Relaxed surfaces of InRu2O6 (P-3m1)

Miller indices refer to the conventional cell with roughly a = 8.9 Å, c = 5.0 Å. A slab's termination, or an adsorbate's site, needn't be the most stable one. Unless it was free, the lattice is the bulk crystal's, which may come from another functional.

A (0001) slab with H added as an adsorbate (1 H, 6 In, 36 O and 12 Ru atoms), relaxed in RPBE with the first 27 atoms held:
55
Lattice="8.8753 0 0 -4.4376 7.6862 0 0 0 24.371" pbc="T T F"
In 4.438 2.562 5.719
O -1.67 4.16 7.077
O 1.67 4.16 7.077
O 0 7.052 7.077
O 2.97 1.715 7.431
O 5.905 1.715 7.431
O 0 1.991 7.398
O 4.438 4.256 7.431
O -2.714 6.691 7.398
O 2.714 6.691 7.398
In 0 0 8.282
Ru 3.195 0.007 8.376
Ru 5.681 0.007 8.376
Ru 1.603 2.763 8.376
Ru 7.272 2.763 8.376
Ru 2.846 4.916 8.376
Ru 6.029 4.916 8.376
O 1.664 0.961 9.301
O 7.211 0.961 9.301
O 4.438 5.764 9.301
O 0 3.417 9.39
O -1.479 5.978 9.39
O 1.479 5.978 9.39
O 4.438 0.728 9.734
O 2.85 3.479 9.734
O 6.026 3.479 9.734
In 0 5.124 10.842
In 4.438 2.559 11.016
O -1.581 4.215 12.142
O 1.581 4.215 12.143
O 0 6.953 12.184
O 2.978 1.729 12.487
O 5.898 1.729 12.487
O 0 1.94 12.53
O 4.437 4.274 12.477
O -2.734 6.708 12.532
O 2.734 6.707 12.532
Ru -1.592 2.774 13.472
Ru 1.593 2.774 13.472
Ru 2.842 4.908 13.504
Ru 6.033 4.908 13.504
Ru -1.269 7.66 13.503
Ru 1.269 7.661 13.503
In 4.437 7.679 13.465
O 1.704 0.973 14.428
O 7.171 0.973 14.428
O 0 3.431 14.425
O 4.438 5.724 14.449
O -1.473 5.978 14.451
O 1.473 5.979 14.451
O 2.801 3.493 14.792
O 6.074 3.493 14.792
O 4.438 0.726 14.918
H 4.438 1.709 14.979
In 0 5.049 16.155

A (0001) slab with O2H added as an adsorbate (1 H, 6 In, 38 O and 12 Ru atoms), relaxed in RPBE with the first 27 atoms held:
57
Lattice="8.8753 0 0 -4.4376 7.6862 0 0 0 24.371" pbc="T T F"
In 4.438 2.562 5.719
O -1.67 4.16 7.077
O 1.67 4.16 7.077
O 0 7.052 7.077
O 2.97 1.715 7.431
O 5.905 1.715 7.431
O 0 1.991 7.398
O 4.438 4.256 7.431
O -2.714 6.691 7.398
O 2.714 6.691 7.398
In 0 0 8.282
Ru 3.195 0.007 8.376
Ru 5.681 0.007 8.376
Ru 1.603 2.763 8.376
Ru 7.272 2.763 8.376
Ru 2.846 4.916 8.376
Ru 6.029 4.916 8.376
O 1.664 0.961 9.301
O 7.211 0.961 9.301
O 4.438 5.764 9.301
O 0 3.417 9.39
O -1.479 5.978 9.39
O 1.479 5.978 9.39
O 4.438 0.728 9.734
O 2.85 3.479 9.734
O 6.026 3.479 9.734
In 0 5.124 10.842
In 4.438 2.562 10.997
O -1.569 4.219 12.153
O 1.57 4.217 12.152
O -0.001 6.936 12.153
O 2.961 1.71 12.473
O 5.915 1.709 12.47
O 4.438 4.269 12.47
O 0 1.929 12.618
O -2.767 6.722 12.619
O 2.769 6.723 12.614
Ru 3.202 0.015 13.491
Ru 5.674 0.013 13.49
Ru 1.613 2.766 13.491
Ru 7.261 2.765 13.489
Ru 2.848 4.908 13.488
Ru 6.025 4.906 13.49
In 0 0 13.676
O 1.739 1.004 14.482
O 7.136 1.003 14.481
O -0.001 3.397 14.532
O 4.437 5.679 14.482
O -1.497 5.989 14.536
O 1.496 5.988 14.528
O 4.438 0.672 14.784
O 2.8 3.509 14.783
O 6.072 3.506 14.781
In -0.005 5.117 15.766
O 0.037 5.155 17.808
O 0.484 3.802 18.202
H 1.355 4.017 18.593

A (0001) slab (6 In, 36 O and 12 Ru atoms), relaxed in RPBE with the first 27 atoms held:
54
Lattice="8.8753 0 0 -4.4376 7.6862 0 0 0 24.371" pbc="T T F"
In 4.438 2.562 5.719
O -1.67 4.16 7.077
O 1.67 4.16 7.077
O 0 7.052 7.077
O 2.97 1.715 7.431
O 5.905 1.715 7.431
O 0 1.991 7.398
O 4.438 4.256 7.431
O -2.714 6.691 7.398
O 2.714 6.691 7.398
In 0 0 8.282
Ru 3.195 0.007 8.376
Ru 5.681 0.007 8.376
Ru 1.603 2.763 8.376
Ru 7.272 2.763 8.376
Ru 2.846 4.916 8.376
Ru 6.029 4.916 8.376
O 1.664 0.961 9.301
O 7.211 0.961 9.301
O 4.438 5.764 9.301
O 0 3.417 9.39
O -1.479 5.978 9.39
O 1.479 5.978 9.39
O 4.438 0.728 9.734
O 2.85 3.479 9.734
O 6.026 3.479 9.734
In 0 5.124 10.842
In 4.438 2.562 11.029
O -1.587 4.208 12.14
O 1.588 4.207 12.139
O 0 6.959 12.139
O 2.961 1.709 12.486
O 5.916 1.709 12.485
O 4.437 4.269 12.485
O 0 1.921 12.578
O -2.774 6.726 12.578
O 2.774 6.726 12.577
Ru -1.592 2.77 13.497
Ru 1.592 2.771 13.498
Ru -2.834 4.923 13.498
Ru 2.834 4.923 13.497
Ru -1.242 7.68 13.498
Ru 1.242 7.68 13.498
In 0 0 13.603
O 0 3.432 14.442
O -1.466 5.971 14.443
O 1.466 5.971 14.442
O 1.726 0.996 14.479
O 7.15 0.996 14.479
O 4.437 5.694 14.479
O 4.438 0.634 14.798
O 2.769 3.526 14.797
O 6.105 3.525 14.796
In 0.002 5.126 16.155

A (0001) slab with CO added as an adsorbate (1 C, 6 In, 37 O and 12 Ru atoms), relaxed in RPBE with the first 27 atoms held:
56
Lattice="8.8753 0 0 -4.4376 7.6862 0 0 0 24.371" pbc="T T F"
In 4.438 2.562 5.719
O -1.67 4.16 7.077
O 1.67 4.16 7.077
O 0 7.052 7.077
O 2.97 1.715 7.431
O 5.905 1.715 7.431
O 0 1.991 7.398
O 4.438 4.256 7.431
O -2.714 6.691 7.398
O 2.714 6.691 7.398
In 0 0 8.282
Ru 3.195 0.007 8.376
Ru 5.681 0.007 8.376
Ru 1.603 2.763 8.376
Ru 7.272 2.763 8.376
Ru 2.846 4.916 8.376
Ru 6.029 4.916 8.376
O 1.664 0.961 9.301
O 7.211 0.961 9.301
O 4.438 5.764 9.301
O 0 3.417 9.39
O -1.479 5.978 9.39
O 1.479 5.978 9.39
O 4.438 0.728 9.734
O 2.85 3.479 9.734
O 6.026 3.479 9.734
In 0 5.124 10.842
In 4.438 2.563 11.029
O -1.587 4.209 12.137
O 1.588 4.209 12.138
O 0.001 6.958 12.138
O 2.96 1.71 12.482
O 5.917 1.709 12.482
O 4.438 4.27 12.481
O 0.001 1.925 12.57
O -2.771 6.726 12.569
O 2.773 6.726 12.57
Ru -1.591 2.772 13.494
Ru 1.592 2.772 13.496
Ru -2.834 4.924 13.494
Ru 2.834 4.924 13.495
Ru -1.242 7.68 13.495
Ru 1.243 7.68 13.496
In 0.001 0.001 13.585
O 0 3.433 14.439
O -1.466 5.971 14.439
O 1.467 5.972 14.438
O 1.724 0.996 14.473
O 7.153 0.996 14.474
O 4.438 5.697 14.473
O 4.437 0.639 14.794
O 2.771 3.526 14.794
O 6.105 3.526 14.793
In -0.003 5.124 16.161
C 6.38 2.077 18.284
O 5.693 1.183 18.449

A (0001) slab with CO added as an adsorbate (1 C, 6 In, 37 O and 12 Ru atoms), relaxed in RPBE with the first 27 atoms held:
56
Lattice="8.8753 0 0 -4.4376 7.6862 0 0 0 24.371" pbc="T T F"
In 4.438 2.562 5.719
O -1.67 4.16 7.077
O 1.67 4.16 7.077
O 0 7.052 7.077
O 2.97 1.715 7.431
O 5.905 1.715 7.431
O 0 1.991 7.398
O 4.438 4.256 7.431
O -2.714 6.691 7.398
O 2.714 6.691 7.398
In 0 0 8.282
Ru 3.195 0.007 8.376
Ru 5.681 0.007 8.376
Ru 1.603 2.763 8.376
Ru 7.272 2.763 8.376
Ru 2.846 4.916 8.376
Ru 6.029 4.916 8.376
O 1.664 0.961 9.301
O 7.211 0.961 9.301
O 4.438 5.764 9.301
O 0 3.417 9.39
O -1.479 5.978 9.39
O 1.479 5.978 9.39
O 4.438 0.728 9.734
O 2.85 3.479 9.734
O 6.026 3.479 9.734
In 0 5.124 10.842
In 4.433 2.564 11.002
O 1.587 4.207 12.145
O -1.598 4.245 12.159
O -0.038 6.948 12.16
O 2.984 1.719 12.502
O 5.884 1.727 12.49
O -0.074 1.982 12.488
O 4.44 4.241 12.501
O 2.684 6.76 12.488
O -2.823 6.754 12.587
Ru 1.514 2.71 13.405
Ru 2.847 5.019 13.404
Ru 5.64 0.027 13.511
Ru 7.234 2.788 13.51
Ru -2.845 4.936 13.5
Ru -1.259 7.682 13.501
In 8.838 0.021 13.562
O 1.703 1.054 14.447
O 0.019 3.404 14.424
O 4.376 5.684 14.445
O 1.499 5.967 14.423
O 7.156 0.993 14.466
O -1.486 5.981 14.465
O 4.416 0.656 14.819
O 6.077 3.534 14.818
In -0.053 5.149 16.129
O 3.274 3.281 17.224
C 4.248 2.791 17.664
O 5.215 2.307 18.12

A (0001) slab with CH3 added as an adsorbate (1 C, 3 H, 6 In, 36 O and 12 Ru atoms), relaxed in RPBE with the first 27 atoms held:
58
Lattice="8.8753 0 0 -4.4376 7.6862 0 0 0 24.371" pbc="T T F"
In 4.438 2.562 5.719
O -1.67 4.16 7.077
O 1.67 4.16 7.077
O 0 7.052 7.077
O 2.97 1.715 7.431
O 5.905 1.715 7.431
O 0 1.991 7.398
O 4.438 4.256 7.431
O -2.714 6.691 7.398
O 2.714 6.691 7.398
In 0 0 8.282
Ru 3.195 0.007 8.376
Ru 5.681 0.007 8.376
Ru 1.603 2.763 8.376
Ru 7.272 2.763 8.376
Ru 2.846 4.916 8.376
Ru 6.029 4.916 8.376
O 1.664 0.961 9.301
O 7.211 0.961 9.301
O 4.438 5.764 9.301
O 0 3.417 9.39
O -1.479 5.978 9.39
O 1.479 5.978 9.39
O 4.438 0.728 9.734
O 2.85 3.479 9.734
O 6.026 3.479 9.734
In 0 5.124 10.842
In 4.434 2.56 11.025
O -1.57 4.218 12.147
O 1.6 4.219 12.137
O 0.017 6.962 12.136
O 2.961 1.709 12.524
O 5.928 1.715 12.472
O 4.449 4.277 12.472
O 2.744 6.708 12.512
O 0.049 1.944 12.568
O -2.73 6.756 12.568
In 4.417 7.674 13.398
Ru 5.698 0.01 13.5
Ru -1.59 2.783 13.498
Ru 1.596 2.826 13.488
Ru -2.823 4.918 13.498
Ru 2.857 4.929 13.5
Ru -1.191 7.655 13.488
O 7.204 0.986 14.448
O 0 3.474 14.445
O 4.456 5.746 14.448
O -1.429 5.95 14.444
O 1.494 5.987 14.451
O 1.672 0.966 14.633
O 4.463 0.649 14.799
O 2.793 3.541 14.799
O 6.084 3.513 14.786
C 1.678 0.967 16.089
In 0.05 5.153 16.119
H 0.769 1.474 16.437
H -2.763 7.612 16.435
H 2.57 1.489 16.453

A (0001) slab with CH3 added as an adsorbate (1 C, 3 H, 6 In, 36 O and 12 Ru atoms), relaxed in RPBE with the first 27 atoms held:
58
Lattice="8.8753 0 0 -4.4376 7.6862 0 0 0 24.371" pbc="T T F"
In 4.438 2.562 5.719
O -1.67 4.16 7.077
O 1.67 4.16 7.077
O 0 7.052 7.077
O 2.97 1.715 7.431
O 5.905 1.715 7.431
O 0 1.991 7.398
O 4.438 4.256 7.431
O -2.714 6.691 7.398
O 2.714 6.691 7.398
In 0 0 8.282
Ru 3.195 0.007 8.376
Ru 5.681 0.007 8.376
Ru 1.603 2.763 8.376
Ru 7.272 2.763 8.376
Ru 2.846 4.916 8.376
Ru 6.029 4.916 8.376
O 1.664 0.961 9.301
O 7.211 0.961 9.301
O 4.438 5.764 9.301
O 0 3.417 9.39
O -1.479 5.978 9.39
O 1.479 5.978 9.39
O 4.438 0.728 9.734
O 2.85 3.479 9.734
O 6.026 3.479 9.734
In 0 5.124 10.842
In 4.438 2.562 11
O -1.574 4.215 12.148
O 1.574 4.215 12.148
O 0 6.941 12.148
O 2.961 1.71 12.475
O 5.914 1.71 12.474
O 4.438 4.266 12.475
O 0 1.932 12.608
O -2.764 6.72 12.608
O 2.765 6.72 12.608
Ru 3.202 0.012 13.489
Ru 5.674 0.012 13.489
Ru 1.611 2.767 13.489
Ru 7.265 2.767 13.489
Ru 2.847 4.907 13.489
Ru 6.029 4.907 13.489
In 0 0 13.646
O 1.733 1 14.482
O 7.143 1 14.482
O 0 3.412 14.515
O 4.438 5.685 14.482
O -1.482 5.98 14.515
O 1.482 5.98 14.515
O 4.438 0.669 14.785
O 2.797 3.509 14.786
O 6.078 3.508 14.785
In 0 5.124 15.801
C 0.005 5.108 17.952
H -0.799 4.447 18.295
H 0.977 4.736 18.292
H -0.161 6.13 18.309

A (0001) slab with H added as an adsorbate (1 H, 6 In, 36 O and 12 Ru atoms), relaxed in RPBE with the first 34 atoms held:
55
Lattice="8.8753 0 0 -4.4376 7.6862 0 0 0 24.371" pbc="T T F"
In 4.438 2.562 5.719
O -1.67 4.16 7.077
O 1.67 4.16 7.077
O 0 7.052 7.077
O 2.97 1.715 7.431
O 5.905 1.715 7.431
O 0 1.991 7.398
O 4.438 4.256 7.431
O -2.714 6.691 7.398
O 2.714 6.691 7.398
In 0 0 8.282
Ru 3.195 0.007 8.376
Ru 5.681 0.007 8.376
Ru 1.603 2.763 8.376
Ru 7.272 2.763 8.376
Ru 2.846 4.916 8.376
Ru 6.029 4.916 8.376
O 1.664 0.961 9.301
O 7.211 0.961 9.301
O 4.438 5.764 9.301
O 0 3.417 9.39
O -1.479 5.978 9.39
O 1.479 5.978 9.39
O 4.438 0.728 9.734
O 2.85 3.479 9.734
O 6.026 3.479 9.734
In 0 5.124 10.842
In 4.438 2.562 11.029
O -1.588 4.207 12.137
O 1.588 4.207 12.137
O 0 6.958 12.137
O 2.959 1.708 12.481
O 5.916 1.708 12.481
O 4.438 4.27 12.481
O 0 1.93 12.528
O -2.737 6.694 12.527
O 2.737 6.694 12.527
Ru -1.59 2.762 13.469
Ru 1.59 2.762 13.469
Ru 2.841 4.897 13.505
Ru 6.034 4.897 13.505
Ru -1.269 7.648 13.483
Ru 1.269 7.648 13.483
In 4.438 7.668 13.465
O 1.706 0.958 14.426
O 7.17 0.958 14.426
O 0 3.423 14.423
O -1.463 5.966 14.435
O 1.463 5.966 14.435
O 4.438 5.714 14.452
O 2.8 3.482 14.791
O 6.075 3.482 14.791
O 4.438 0.713 14.894
H 4.438 1.695 14.96
In 0 5.047 16.148

A (0001) slab with H added as an adsorbate (1 H, 6 In, 36 O and 12 Ru atoms), relaxed in RPBE with the first 34 atoms held:
55
Lattice="8.8753 0 0 -4.4376 7.6862 0 0 0 24.371" pbc="T T F"
In 4.438 2.562 5.719
O -1.67 4.16 7.077
O 1.67 4.16 7.077
O 0 7.052 7.077
O 2.97 1.715 7.431
O 5.905 1.715 7.431
O 0 1.991 7.398
O 4.438 4.256 7.431
O -2.714 6.691 7.398
O 2.714 6.691 7.398
In 0 0 8.282
Ru 3.195 0.007 8.376
Ru 5.681 0.007 8.376
Ru 1.603 2.763 8.376
Ru 7.272 2.763 8.376
Ru 2.846 4.916 8.376
Ru 6.029 4.916 8.376
O 1.664 0.961 9.301
O 7.211 0.961 9.301
O 4.438 5.764 9.301
O 0 3.417 9.39
O -1.479 5.978 9.39
O 1.479 5.978 9.39
O 4.438 0.728 9.734
O 2.85 3.479 9.734
O 6.026 3.479 9.734
In 0 5.124 10.842
In 4.438 2.562 11.029
O -1.588 4.207 12.137
O 1.588 4.207 12.137
O 0 6.958 12.137
O 2.959 1.708 12.481
O 5.916 1.708 12.481
O 4.438 4.27 12.481
O 2.734 6.703 12.528
O 0.038 1.916 12.581
O -2.76 6.761 12.581
Ru 5.682 0.003 13.507
Ru -1.599 2.777 13.499
Ru 1.586 2.816 13.471
Ru -2.833 4.913 13.499
Ru 2.844 4.919 13.507
Ru -1.206 7.652 13.471
In 4.392 7.66 13.466
O -0.005 3.465 14.437
O -1.44 5.949 14.437
O 7.18 0.985 14.467
O 4.443 5.726 14.467
O 1.478 5.977 14.457
O 1.682 0.971 14.61
O 4.433 0.649 14.794
O 2.778 3.515 14.794
O 6.087 3.514 14.79
H 1.896 1.094 15.551
In 0.02 5.136 16.122

A (0001) slab with O added as an adsorbate (6 In, 37 O and 12 Ru atoms), relaxed in RPBE with the first 34 atoms held:
55
Lattice="8.8753 0 0 -4.4376 7.6862 0 0 0 24.371" pbc="T T F"
In 4.438 2.562 5.719
O -1.67 4.16 7.077
O 1.67 4.16 7.077
O 0 7.052 7.077
O 2.97 1.715 7.431
O 5.905 1.715 7.431
O 0 1.991 7.398
O 4.438 4.256 7.431
O -2.714 6.691 7.398
O 2.714 6.691 7.398
In 0 0 8.282
Ru 3.195 0.007 8.376
Ru 5.681 0.007 8.376
Ru 1.603 2.763 8.376
Ru 7.272 2.763 8.376
Ru 2.846 4.916 8.376
Ru 6.029 4.916 8.376
O 1.664 0.961 9.301
O 7.211 0.961 9.301
O 4.438 5.764 9.301
O 0 3.417 9.39
O -1.479 5.978 9.39
O 1.479 5.978 9.39
O 4.438 0.728 9.734
O 2.85 3.479 9.734
O 6.026 3.479 9.734
In 0 5.124 10.842
In 4.438 2.562 11.029
O -1.588 4.207 12.137
O 1.588 4.207 12.137
O 0 6.958 12.137
O 2.959 1.708 12.481
O 5.916 1.708 12.481
O 4.438 4.27 12.481
O 0 1.92 12.617
O -2.774 6.726 12.618
O 2.775 6.726 12.617
Ru 3.2 0.005 13.495
Ru 5.675 0.005 13.493
Ru 1.605 2.769 13.494
Ru 7.271 2.769 13.493
Ru 2.842 4.912 13.493
Ru 6.033 4.912 13.495
In 0 0 13.701
O 1.741 1.006 14.487
O 7.134 1.005 14.487
O 0 3.43 14.49
O 4.437 5.675 14.487
O -1.468 5.972 14.494
O 1.467 5.971 14.49
O 4.438 0.654 14.786
O 2.784 3.517 14.786
O 6.09 3.516 14.786
In 0.001 5.124 15.882
O 0.009 5.117 17.817

A (0001) slab with O added as an adsorbate (6 In, 37 O and 12 Ru atoms), relaxed in RPBE with the first 34 atoms held:
55
Lattice="8.8753 0 0 -4.4376 7.6862 0 0 0 24.371" pbc="T T F"
In 4.438 2.562 5.719
O -1.67 4.16 7.077
O 1.67 4.16 7.077
O 0 7.052 7.077
O 2.97 1.715 7.431
O 5.905 1.715 7.431
O 0 1.991 7.398
O 4.438 4.256 7.431
O -2.714 6.691 7.398
O 2.714 6.691 7.398
In 0 0 8.282
Ru 3.195 0.007 8.376
Ru 5.681 0.007 8.376
Ru 1.603 2.763 8.376
Ru 7.272 2.763 8.376
Ru 2.846 4.916 8.376
Ru 6.029 4.916 8.376
O 1.664 0.961 9.301
O 7.211 0.961 9.301
O 4.438 5.764 9.301
O 0 3.417 9.39
O -1.479 5.978 9.39
O 1.479 5.978 9.39
O 4.438 0.728 9.734
O 2.85 3.479 9.734
O 6.026 3.479 9.734
In 0 5.124 10.842
In 4.438 2.562 11.029
O -1.588 4.207 12.137
O 1.588 4.207 12.137
O 0 6.958 12.137
O 2.959 1.708 12.481
O 5.916 1.708 12.481
O 4.438 4.27 12.481
O -0.01 1.946 12.523
O 2.747 6.722 12.523
O -2.761 6.718 12.577
Ru 3.205 0.001 13.484
Ru 5.673 0.031 13.486
Ru 1.554 2.75 13.47
Ru 7.247 2.758 13.486
Ru 6.039 4.909 13.484
Ru 2.833 4.965 13.47
In -4.436 7.685 13.553
O 1.71 1.006 14.449
O 4.421 5.703 14.449
O 7.169 0.985 14.458
O -0.013 3.378 14.454
O -1.461 5.968 14.523
O 1.506 6.008 14.454
O 4.448 0.672 14.789
O 6.079 3.498 14.789
O 2.7 3.565 15.006
In 0.112 5.06 15.806
O 2.117 3.902 16.194

A (0001) slab with Cl added as an adsorbate (1 Cl, 6 In, 36 O and 12 Ru atoms), relaxed in RPBE with the first 34 atoms held:
55
Lattice="8.8753 0 0 -4.4376 7.6862 0 0 0 24.371" pbc="T T F"
In 4.438 2.562 5.719
O -1.67 4.16 7.077
O 1.67 4.16 7.077
O 0 7.052 7.077
O 2.97 1.715 7.431
O 5.905 1.715 7.431
O 0 1.991 7.398
O 4.438 4.256 7.431
O -2.714 6.691 7.398
O 2.714 6.691 7.398
In 0 0 8.282
Ru 3.195 0.007 8.376
Ru 5.681 0.007 8.376
Ru 1.603 2.763 8.376
Ru 7.272 2.763 8.376
Ru 2.846 4.916 8.376
Ru 6.029 4.916 8.376
O 1.664 0.961 9.301
O 7.211 0.961 9.301
O 4.438 5.764 9.301
O 0 3.417 9.39
O -1.479 5.978 9.39
O 1.479 5.978 9.39
O 4.438 0.728 9.734
O 2.85 3.479 9.734
O 6.026 3.479 9.734
In 0 5.124 10.842
In 4.438 2.562 11.029
O -1.588 4.207 12.137
O 1.588 4.207 12.137
O 0 6.958 12.137
O 2.959 1.708 12.481
O 5.916 1.708 12.481
O 4.438 4.27 12.481
O 0 1.927 12.625
O -2.77 6.723 12.624
O 2.769 6.723 12.625
Ru 3.202 0.014 13.491
Ru 5.673 0.014 13.491
Ru 1.613 2.766 13.491
Ru 7.263 2.766 13.491
Ru 2.849 4.907 13.491
Ru 6.027 4.907 13.491
In 0 0.001 13.698
O 1.741 1.005 14.489
O 7.135 1.005 14.489
O 0 3.406 14.529
O 4.438 5.677 14.489
O -1.488 5.984 14.529
O 1.488 5.984 14.529
O 4.437 0.667 14.784
O 2.797 3.51 14.784
O 6.078 3.51 14.784
In 0.001 5.124 15.768
Cl 0.009 5.115 18.079

A (0001) slab with OH added as an adsorbate (1 H, 6 In, 37 O and 12 Ru atoms), relaxed in RPBE with the first 34 atoms held:
56
Lattice="8.8753 0 0 -4.4376 7.6862 0 0 0 24.371" pbc="T T F"
In 4.438 2.562 5.719
O -1.67 4.16 7.077
O 1.67 4.16 7.077
O 0 7.052 7.077
O 2.97 1.715 7.431
O 5.905 1.715 7.431
O 0 1.991 7.398
O 4.438 4.256 7.431
O -2.714 6.691 7.398
O 2.714 6.691 7.398
In 0 0 8.282
Ru 3.195 0.007 8.376
Ru 5.681 0.007 8.376
Ru 1.603 2.763 8.376
Ru 7.272 2.763 8.376
Ru 2.846 4.916 8.376
Ru 6.029 4.916 8.376
O 1.664 0.961 9.301
O 7.211 0.961 9.301
O 4.438 5.764 9.301
O 0 3.417 9.39
O -1.479 5.978 9.39
O 1.479 5.978 9.39
O 4.438 0.728 9.734
O 2.85 3.479 9.734
O 6.026 3.479 9.734
In 0 5.124 10.842
In 4.438 2.562 11.029
O -1.588 4.207 12.137
O 1.588 4.207 12.137
O 0 6.958 12.137
O 2.959 1.708 12.481
O 5.916 1.708 12.481
O 4.438 4.27 12.481
O 0 1.928 12.618
O -2.765 6.721 12.623
O 2.768 6.723 12.618
Ru 3.202 0.015 13.492
Ru 5.674 0.013 13.49
Ru 1.61 2.767 13.491
Ru 7.264 2.766 13.49
Ru 2.847 4.908 13.49
Ru 6.026 4.906 13.491
In 0 0 13.683
O 1.737 1.004 14.488
O 7.138 1.003 14.487
O 0 3.404 14.523
O 4.436 5.68 14.488
O -1.489 5.984 14.534
O 1.49 5.984 14.522
O 4.438 0.666 14.786
O 2.795 3.511 14.786
O 6.08 3.51 14.785
In -0.006 5.129 15.775
O -0.044 5.149 17.77
H 0.758 4.723 18.12

A (0001) slab with CO added as an adsorbate (1 C, 6 In, 37 O and 12 Ru atoms), relaxed in RPBE with the first 34 atoms held:
56
Lattice="8.8753 0 0 -4.4376 7.6862 0 0 0 24.371" pbc="T T F"
In 4.438 2.562 5.719
O -1.67 4.16 7.077
O 1.67 4.16 7.077
O 0 7.052 7.077
O 2.97 1.715 7.431
O 5.905 1.715 7.431
O 0 1.991 7.398
O 4.438 4.256 7.431
O -2.714 6.691 7.398
O 2.714 6.691 7.398
In 0 0 8.282
Ru 3.195 0.007 8.376
Ru 5.681 0.007 8.376
Ru 1.603 2.763 8.376
Ru 7.272 2.763 8.376
Ru 2.846 4.916 8.376
Ru 6.029 4.916 8.376
O 1.664 0.961 9.301
O 7.211 0.961 9.301
O 4.438 5.764 9.301
O 0 3.417 9.39
O -1.479 5.978 9.39
O 1.479 5.978 9.39
O 4.438 0.728 9.734
O 2.85 3.479 9.734
O 6.026 3.479 9.734
In 0 5.124 10.842
In 4.438 2.562 11.029
O -1.588 4.207 12.137
O 1.588 4.207 12.137
O 0 6.958 12.137
O 2.959 1.708 12.481
O 5.916 1.708 12.481
O 4.438 4.27 12.481
O -0.004 1.929 12.51
O 2.709 6.659 12.471
O -2.783 6.794 12.6
Ru 1.516 2.807 13.423
In 4.382 7.678 13.434
Ru 5.684 0.01 13.508
Ru 7.255 2.781 13.495
Ru -2.835 4.922 13.488
Ru 2.859 4.979 13.49
Ru -1.199 7.667 13.472
O 7.21 0.974 14.446
O -0.027 3.462 14.404
O 4.403 5.727 14.444
O -1.426 5.951 14.422
O 1.513 5.978 14.461
O 1.749 1.084 14.717
O 4.47 0.642 14.796
O 6.073 3.524 14.787
O 2.564 3.109 15.137
C 2.337 1.915 15.712
In -0.061 5.204 16.184
O 2.516 1.591 16.852

A (0001) slab (12 In, 72 O and 24 Ru atoms, net moment 2.1 μB), relaxed in r2SCAN:
108
Lattice="8.7522 0 0 -4.3761 7.5796 0 0 0 33.8693" pbc="T T F"
In 4.376 2.527 7.294
O -1.608 4.123 8.28
O 1.609 4.125 8.28
O -0.001 6.91 8.28
O 2.91 1.678 8.557
O 5.844 1.681 8.557
O 0.001 1.952 8.593
O 4.374 4.22 8.557
O -2.687 6.603 8.593
O 2.685 6.605 8.593
In 0 0 9.467
Ru -1.561 2.732 9.557
Ru 1.564 2.727 9.567
Ru -2.796 4.862 9.567
Ru 2.79 4.862 9.557
Ru -1.229 7.565 9.557
Ru 1.232 7.57 9.567
O 1.64 0.947 10.47
O 7.112 0.946 10.47
O 4.377 5.686 10.47
O 0.002 3.374 10.576
O -1.455 5.891 10.576
O 1.453 5.894 10.576
O 4.374 0.751 10.875
O 2.839 3.416 10.875
O 5.915 3.413 10.875
In 0 5.053 11.932
In 4.376 2.527 12.1
O -1.518 4.177 13.203
O 1.518 4.177 13.203
O 0 6.806 13.203
O 2.927 1.69 13.476
O 5.825 1.69 13.476
O 0 1.93 13.539
O 4.376 4.2 13.476
O -2.705 6.615 13.539
O 2.705 6.615 13.539
In 0 0 14.459
Ru 3.134 0.001 14.481
Ru 5.618 0.001 14.481
Ru 1.568 2.714 14.481
Ru 7.184 2.714 14.481
Ru -2.809 4.865 14.481
Ru 2.81 4.865 14.481
O 1.664 0.961 15.415
O 7.088 0.961 15.415
O 4.376 5.658 15.415
O 0 3.374 15.49
O -1.454 5.893 15.49
O 1.454 5.892 15.49
O 4.376 0.771 15.766
O 2.855 3.405 15.766
O 5.897 3.405 15.766
In 0 5.053 16.842
In 4.376 2.527 17.028
O -1.521 4.175 18.103
O 1.521 4.175 18.103
O 0 6.809 18.103
O 2.922 1.687 18.379
O 5.83 1.687 18.379
O 4.376 4.205 18.379
O 0 1.921 18.454
O -2.712 6.619 18.454
O 2.712 6.619 18.454
In 0 0 19.41
Ru 3.134 -0.001 19.388
Ru -1.567 2.715 19.388
Ru 1.567 2.715 19.388
Ru -2.808 4.866 19.388
Ru 2.808 4.865 19.388
Ru 1.242 7.579 19.388
O 1.671 0.965 20.331
O 7.081 0.965 20.331
O 4.376 5.65 20.331
O 0 3.38 20.394
O -1.449 5.89 20.394
O 1.449 5.89 20.394
O 4.376 0.774 20.667
O 2.858 3.403 20.667
O 5.894 3.403 20.667
In 0 5.053 21.769
In 4.376 2.527 21.937
O -1.539 4.167 22.994
O 1.537 4.163 22.994
O 0.002 6.829 22.994
O 2.923 1.686 23.294
O 5.831 1.689 23.294
O 4.374 4.205 23.294
O 0 1.894 23.4
O -2.736 6.633 23.4
O 2.736 6.632 23.4
Ru 3.144 0.009 24.302
Ru 5.605 0.014 24.312
Ru 1.586 2.718 24.312
Ru 7.172 2.718 24.302
Ru 5.937 4.847 24.312
Ru 2.812 4.852 24.302
In 0 0 24.402
O 1.691 0.975 25.276
O 7.063 0.977 25.276
O 0.002 3.359 25.312
O 4.375 5.628 25.276
O -1.468 5.898 25.312
O 1.466 5.902 25.312
O 4.377 0.669 25.589
O 2.767 3.454 25.589
O 5.984 3.456 25.589
In 0 5.053 26.575
